Relaxed crystal structures

PbSiF6 (R-3m), relaxed in r2SCAN+rVV10:
{"group": "R-3m", "cell": {"a": 6.997, "c": 6.696}, "sites": [["Si", "3a", 0, 0, 0], ["Pb", "3b", 0, 0, 0.5], ["F", "18h", 0.1126, -0.1126, 0.1495]]}

Pb(BF4)2 (P-3m1), relaxed in r2SCAN+rVV10:
{"group": "P-3m1", "cell": {"a": 5.289, "c": 6.048}, "sites": [["Pb", "1a", 0, 0, 0], ["B", "2d", "1/3", "2/3", 0.2308], ["F", "2d", "1/3", "2/3", -0.0055], ["F", "6i", 0.1889, -0.1889, 0.3027]]}

Pb(BF4)(PF6) (P1), relaxed in r2SCAN+rVV10:
{"group": "P1", "cell": {"a": 5.29, "b": 5.694, "c": 6.016, "alpha": 105.53, "beta": 77.67, "gamma": 113.68}, "sites": [["Pb", "1a", 0, 0, 0], ["B", "1a", 0.3563, 0.7448, 0.1748], ["P", "1a", 0.7947, 0.3732, 0.6628], ["F", "1a", 0.4811, 0.9079, 1.0044], ["F", "1a", 0.2521, 0.4828, 0.0575], ["F", "1a", 0.5643, 0.7806, 0.2988], ["F", "1a", 0.1417, 0.8232, 0.3022], ["F", "1a", 1.1126, 0.5778, 0.6576], ["F", "1a", 0.6968, 0.6066, 0.6648], ["F", "1a", 0.4777, 0.171, 0.6738], ["F", "1a", 0.9009, 0.1415, 0.6636], ["F", "1a", 0.7673, 0.445, 0.9458], ["F", "1a", 0.8267, 0.3004, 0.3821]]}

PbTa(BF4)F6 (P1), relaxed in r2SCAN+rVV10:
{"group": "P1", "cell": {"a": 5.214, "b": 5.055, "c": 7.618, "alpha": 86.03, "beta": 88.04, "gamma": 116.12}, "sites": [["Pb", "1a", 0, 0, 0], ["B", "1a", 0.3591, 0.5931, 0.2005], ["Ta", "1a", 0.7187, 0.3734, 0.6482], ["F", "1a", 0.4085, 0.5299, 1.0257], ["F", "1a", 0.1451, 0.3386, 0.2865], ["F", "1a", 0.6179, 0.6959, 0.278], ["F", "1a", 0.2727, 0.8223, 0.1832], ["F", "1a", 0.0285, 0.6874, 0.5287], ["F", "1a", 0.4942, 0.5743, 0.6612], ["F", "1a", 0.4248, 0.0746, 0.8231], ["F", "1a", 0.9231, 0.136, 0.6946], ["F", "1a", 0.8966, 0.5387, 0.8715], ["F", "1a", 0.5648, 0.1685, 0.4576]]}

Pb(BF4)2 (C2), relaxed in r2SCAN:
{"group": "C2", "cell": {"a": 8.933, "b": 5.588, "c": 7.765, "beta": 123.39}, "sites": [["Pb", "2a", 0, 0, 0], ["B", "4c", 0.4383, 0.0398, 0.2141], ["F", "4c", 0.3191, 0.0827, -0.0026], ["F", "4c", 0.538, 0.8338, 0.2427], ["F", "4c", 0.5498, 0.2387, 0.2983], ["F", "4c", 0.3334, 0.0097, 0.2944]]}

Pb(BF4)2 (C2), relaxed in r2SCAN+rVV10:
{"group": "C2", "cell": {"a": 9.236, "b": 5.198, "c": 7.802, "beta": 126.89}, "sites": [["Pb", "2a", 0, 0, 0], ["B", "4c", 0.4495, 0.0105, 0.2278], ["F", "4c", 0.3376, 0.0194, -0.0015], ["F", "4c", 0.5526, 0.7869, 0.2943], ["F", "4c", 0.5588, 0.2284, 0.3046], ["F", "4c", 0.336, 0.009, 0.2903]]}

PbTe2F10 (P-4m2), relaxed in r2SCAN:
{"group": "P-4m2", "cell": {"a": 5.747, "c": 6.441}, "sites": [["Pb", "1a", 0, 0, 0], ["Te", "2g", 0, 0.5, 0.3509], ["F", "2g", 0, 0.5, 0.0526], ["F", "8l", 0.2289, 0.2516, 0.2827]]}

PbSe2F10 (P-4m2), relaxed in r2SCAN:
{"group": "P-4m2", "cell": {"a": 5.656, "c": 6.439}, "sites": [["Pb", "1a", 0, 0, 0], ["Se", "2g", 0, 0.5, 0.322], ["F", "2g", 0, 0.5, 0.0463], ["F", "8l", 0.2236, 0.2645, 0.2776]]}

PbNb(BF4)F6 (P1), relaxed in r2SCAN+rVV10:
{"group": "P1", "cell": {"a": 5.183, "b": 5.033, "c": 7.646, "alpha": 86.03, "beta": 87.95, "gamma": 115.78}, "sites": [["Pb", "1a", 0, 0, 0], ["B", "1a", 0.3598, 0.5923, 0.2032], ["Nb", "1a", 0.7203, 0.3748, 0.6493], ["F", "1a", 0.4107, 0.5291, 0.0292], ["F", "1a", 0.1441, 0.3385, 0.2886], ["F", "1a", 0.6185, 0.693, 0.2813], ["F", "1a", 0.2742, 0.8239, 0.1857], ["F", "1a", 0.0297, 0.6879, 0.5308], ["F", "1a", 0.4946, 0.5757, 0.6651], ["F", "1a", 0.4285, 0.0768, 0.8264], ["F", "1a", 0.9264, 0.136, 0.6953], ["F", "1a", 0.9015, 0.5409, 0.8722], ["F", "1a", 0.5636, 0.1657, 0.4622]]}

PbSb(BF4)F6 (P1), relaxed in r2SCAN+rVV10:
{"group": "P1", "cell": {"a": 5.315, "b": 5.157, "c": 7.432, "alpha": 85.93, "beta": 88.8, "gamma": 117.79}, "sites": [["Pb", "1a", 0, 0, 0], ["B", "1a", 0.3573, 0.5959, 0.1934], ["Sb", "1a", 0.7171, 0.3663, 0.6479], ["F", "1a", 0.4044, 0.5342, 0.0144], ["F", "1a", 0.1487, 0.337, 0.2808], ["F", "1a", 0.6177, 0.7113, 0.2711], ["F", "1a", 0.2654, 0.8132, 0.1757], ["F", "1a", 0.0313, 0.6833, 0.5265], ["F", "1a", 0.5042, 0.5693, 0.6547], ["F", "1a", 0.4195, 0.0602, 0.8104], ["F", "1a", 0.9194, 0.1428, 0.6851], ["F", "1a", 0.8827, 0.5204, 0.8759], ["F", "1a", 0.5628, 0.1763, 0.4439]]}

PbGe2F10 (P-1), relaxed in r2SCAN:
{"group": "P-1", "cell": {"a": 5.059, "b": 6.01, "c": 6.199, "alpha": 70.42, "beta": 72.23, "gamma": 89.25}, "sites": [["Pb", "1a", 0, 0, 0], ["Ge", "2i", 0.3099, 0.3498, 0.2527], ["F", "2i", 0.6609, 0.5289, 0.0979], ["F", "2i", 0.3324, 0.2587, 0.5424], ["F", "2i", 0.9842, 0.2038, 0.3019], ["F", "2i", 0.1655, 0.6173, 0.2572], ["F", "2i", 0.474, 0.1094, 0.1783]]}

PbTi2F10 (P-1), relaxed in r2SCAN:
{"group": "P-1", "cell": {"a": 5.037, "b": 5.748, "c": 6.735, "alpha": 72.98, "beta": 72.23, "gamma": 90.16}, "sites": [["Pb", "1a", 0, 0, 0], ["Ti", "2i", 0.3265, 0.3531, 0.2582], ["F", "2i", 0.6753, 0.5575, 0.0783], ["F", "2i", 0.3593, 0.2793, 0.5212], ["F", "2i", 0.9955, 0.1833, 0.3048], ["F", "2i", 0.1602, 0.6383, 0.2504], ["F", "2i", 0.5099, 0.0992, 0.1761]]}

PbNb(BF4)F6 (P1), relaxed in r2SCAN+rVV10:
{"group": "P1", "cell": {"a": 5.564, "b": 5.556, "c": 6.775, "alpha": 105.15, "beta": 75.47, "gamma": 111.21}, "sites": [["Pb", "1a", 0, 0, 0], ["B", "1a", 0.333, 0.7388, 0.1731], ["Nb", "1a", 0.752, 0.3564, 0.6576], ["F", "1a", 0.5063, 0.9103, 0.0346], ["F", "1a", 0.2201, 0.4936, 0.0476], ["F", "1a", 0.467, 0.7172, 0.3057], ["F", "1a", 0.1312, 0.8473, 0.2737], ["F", "1a", 0.0654, 0.6457, 0.655], ["F", "1a", 0.5761, 0.565, 0.6235], ["F", "1a", 0.4211, 0.1044, 0.7251], ["F", "1a", 0.9183, 0.1271, 0.7033], ["F", "1a", 0.7328, 0.494, 0.9524], ["F", "1a", 0.8358, 0.2331, 0.3668]]}
